Relaxed surfaces of Pd3AuGa4 (R3)

Miller indices refer to the conventional cell with roughly a = 7.1 Å, c = 8.7 Å. A slab's termination, or an adsorbate's site, needn't be the most stable one. Unless it was free, the lattice is the bulk crystal's, which may come from another functional.

A (10-11) slab (2 Au, 8 Ga and 6 Pd atoms), relaxed in RPBE with the first 8 atoms held:
16
Lattice="5.0632 0 0 -0.0122 5.0632 0 0 0 23.0003" pbc="T T F"
Pd 3.813 3.734 9.676
Ga 1.3 2.763 9.769
Ga 3.955 1.105 10.658
Pd 1.326 0.123 10.797
Au 2.403 2.654 12.203
Ga 4.834 3.762 12.318
Ga 2.291 0.222 13.311
Pd 4.931 1.25 13.289
Au 2.497 2.75 7.237
Ga 5.046 3.736 7.249
Ga 2.37 0.278 8.059
Pd 4.943 1.188 8.229
Pd 3.818 3.737 14.75
Ga 1.287 2.843 15.111
Pd 1.246 0.281 15.645
Ga 3.745 1.16 15.686

A (10-11) slab (2 Au, 8 Ga and 6 Pd atoms), relaxed in RPBE with the first 8 atoms held:
16
Lattice="5.0632 0 0 -0.0122 5.0632 0 0 0 23.0003" pbc="T T F"
Au 2.497 2.75 5.987
Ga 5.046 3.736 5.999
Ga 2.37 0.278 6.809
Pd 4.943 1.188 6.979
Pd 3.813 3.734 8.426
Ga 1.3 2.763 8.519
Ga 3.955 1.105 9.408
Pd 1.326 0.123 9.547
Au 2.374 2.681 10.985
Ga 4.855 3.783 11.113
Pd 4.891 1.303 11.936
Ga 2.315 0.21 11.976
Pd 3.816 3.771 13.509
Ga 1.282 2.873 13.851
Pd 1.236 0.32 14.301
Ga 3.732 1.198 14.374

A (10-11) slab (2 Au, 8 Ga and 6 Pd atoms), relaxed in RPBE with the first 8 atoms held:
16
Lattice="5.0632 0 0 -0.0122 5.0632 0 0 0 23.0003" pbc="T T F"
Pd 1.246 0.281 6.106
Ga 3.745 1.16 6.064
Ga 1.287 2.843 6.64
Pd 3.818 3.737 7
Ga 2.291 0.222 8.439
Pd 4.931 1.25 8.461
Ga 4.834 3.762 9.432
Au 2.403 2.654 9.547
Pd 1.366 0.087 11.008
Ga 3.939 1.071 11.095
Ga 1.271 2.676 11.93
Pd 3.861 3.695 11.967
Pd 4.945 1.134 13.523
Ga 2.391 0.218 13.672
Au 2.517 2.705 14.437
Ga 0.001 3.689 14.45

A (10-11) slab with CO added as an adsorbate (4 Au, 1 C, 16 Ga, 1 O and 12 Pd atoms), relaxed in RPBE with the first 16 atoms held:
34
Lattice="5.0509 5.0632 0 -5.0754 5.0632 0 0 0 23.0003" pbc="T T F"
Au -2.566 2.75 5.987
Au 2.497 2.75 5.987
Ga -0.017 3.736 5.999
Ga -0.03 8.799 5.999
Ga -2.705 5.341 6.809
Ga 2.358 5.341 6.809
Pd -0.12 1.188 6.979
Pd -0.132 6.251 6.979
Pd -1.251 3.734 8.426
Pd -1.263 8.797 8.426
Ga 1.3 2.763 8.519
Ga 1.288 7.826 8.519
Ga -1.108 1.105 9.408
Ga -1.12 6.168 9.408
Pd -3.749 5.187 9.547
Pd 1.314 5.187 9.547
Au -2.686 2.68 10.985
Au 2.365 2.663 10.965
Ga -0.232 3.775 11.105
Ga -0.229 8.854 11.109
Pd -0.2 6.363 11.909
Pd -0.157 1.296 12.028
Ga 2.265 5.27 11.962
Ga -2.845 5.285 12.062
Pd -1.273 3.807 13.5
Pd 3.765 3.778 13.477
Ga 1.233 7.971 13.85
Ga 1.25 2.894 13.906
Pd 1.185 5.401 14.297
Ga -1.328 6.306 14.329
Ga 3.621 6.309 14.343
Pd -3.955 5.417 14.551
C -4.019 5.36 16.509
O -3.989 5.31 17.661

A (10-11) slab with CO added as an adsorbate (4 Au, 1 C, 16 Ga, 1 O and 12 Pd atoms), relaxed in RPBE with the first 16 atoms held:
34
Lattice="5.0509 5.0632 0 -5.0754 5.0632 0 0 0 23.0003" pbc="T T F"
Pd -3.829 5.344 6.106
Pd 1.234 5.344 6.106
Ga -1.331 6.223 6.064
Ga 3.733 6.223 6.064
Ga 1.287 2.843 6.64
Ga 1.275 7.906 6.64
Pd -1.245 3.737 7
Pd -1.257 8.8 7
Ga -2.784 5.286 8.439
Ga 2.279 5.286 8.439
Pd -0.132 1.25 8.461
Pd -0.145 6.313 8.461
Ga -0.229 3.762 9.432
Ga -0.241 8.825 9.432
Au -2.66 2.654 9.547
Au 2.403 2.654 9.547
Pd -3.723 5.159 11.013
Pd 1.372 5.167 10.984
Ga 3.953 6.134 11.108
Ga -1.122 6.151 11.07
Pd -1.193 3.713 11.927
Ga 1.286 7.753 11.901
Ga 1.346 2.723 12.013
Pd -1.248 8.762 12.111
Pd -0.096 1.214 13.537
Pd -0.096 6.249 13.483
Ga -2.642 5.353 13.595
Ga 2.376 5.303 13.701
Au -2.519 2.73 14.412
Ga -0.044 3.769 14.39
Ga 0.112 8.85 14.393
Au 2.6 2.713 14.647
C -2.423 7.693 16.675
O -2.513 7.601 17.819
